Relaxed structures: Fm-3m Na2Se(111) on R-3c Ga2O3(0001)

1 cell of Na2Se(111) on 1 of Ga2O3(0001), with [01-1] along [1-210]; the film is strained by +4.7% and +4.7% in the plane and −2.6% along its normal. The learned potential PET-MAD placed the film on the substrate, for up to three pairs of terminations. DFT then relaxed up to 6 Å on each side of the interface, with the rest of the substrate held and the rest of the film rigid, and the same atoms of each slab alone.

The interface (16 Ga, 10 Na, 24 O and 5 Se atoms), relaxed in r2SCAN+rVV10:
55
Lattice="4.9855 0 0 -2.4927 4.3175 0 0 0 48" pbc="T T F"
Ga 0 2.878 6.741
O 1.554 0.06 6.875
O 4.155 1.317 6.876
O 1.766 2.94 6.874
Ga 2.492 1.438 7.764
Ga 4.985 0 8.118
O 3.268 0.106 9.114
O 0.952 1.434 9.115
O 3.258 2.776 9.114
Ga -0.001 2.879 9.971
Ga 2.493 1.44 10.534
O -0.756 1.568 11.365
O 1.513 2.878 11.365
O -0.756 4.188 11.365
Ga 0 0 12.189
Ga 0 2.878 12.777
O 3.473 0 13.602
O 0.756 1.31 13.602
O -1.736 3.008 13.602
Ga 2.493 1.439 14.426
Ga 0 0 15.014
O 1.736 0.129 15.839
O 4.005 1.439 15.839
O 1.736 2.749 15.839
Ga 0 2.878 16.663
Ga 2.493 1.439 17.251
O 0.754 1.566 18.068
O -1.513 2.881 18.068
O 0.759 4.188 18.068
Ga 0 0 18.882
Ga 0 2.878 19.48
O 1.533 0.01 20.306
O 4.211 1.322 20.307
O 1.736 2.985 20.307
Ga 2.493 1.439 21.242
Ga 0.001 0 21.65
O 3.317 0.121 22.552
O 0.941 1.385 22.551
O 3.223 2.811 22.552
Ga 0.001 2.878 23.021
Na 2.494 1.438 24.255
Se 0.001 2.877 25.492
Na -2.492 4.316 26.189
Na -0.001 2.876 28.335
Se 2.491 4.315 29.151
Na 2.492 1.437 30.059
Na 2.492 4.316 32.03
Se 2.491 1.437 32.939
Na -0.001 2.877 33.847
Na 2.492 1.438 35.818
Se -0.002 2.876 36.727
Na 2.492 4.314 37.635
Na -0.002 2.884 39.589
Se 0 0.005 40.534
Na 2.49 1.443 41.279

The strained slab of Fm-3m Na2Se(111) alone (10 Na and 5 Se atoms), relaxed in r2SCAN+rVV10:
15
Lattice="4.9855 0 0 -2.4927 4.3175 0 0 0 30.24" pbc="T T F"
Na 2.492 1.439 6.778
Se 0.002 2.876 7.524
Na 2.493 4.316 8.47
Na -0.003 2.875 10.423
Se 2.489 4.314 11.333
Na 2.49 1.436 12.242
Na 2.49 4.314 14.213
Se 2.489 1.435 15.121
Na -0.003 2.875 16.03
Na 2.49 1.436 18.001
Se -0.004 2.874 18.91
Na 2.49 4.312 19.818
Na -0.004 2.883 21.772
Se -0.002 0.003 22.717
Na 2.488 1.441 23.462
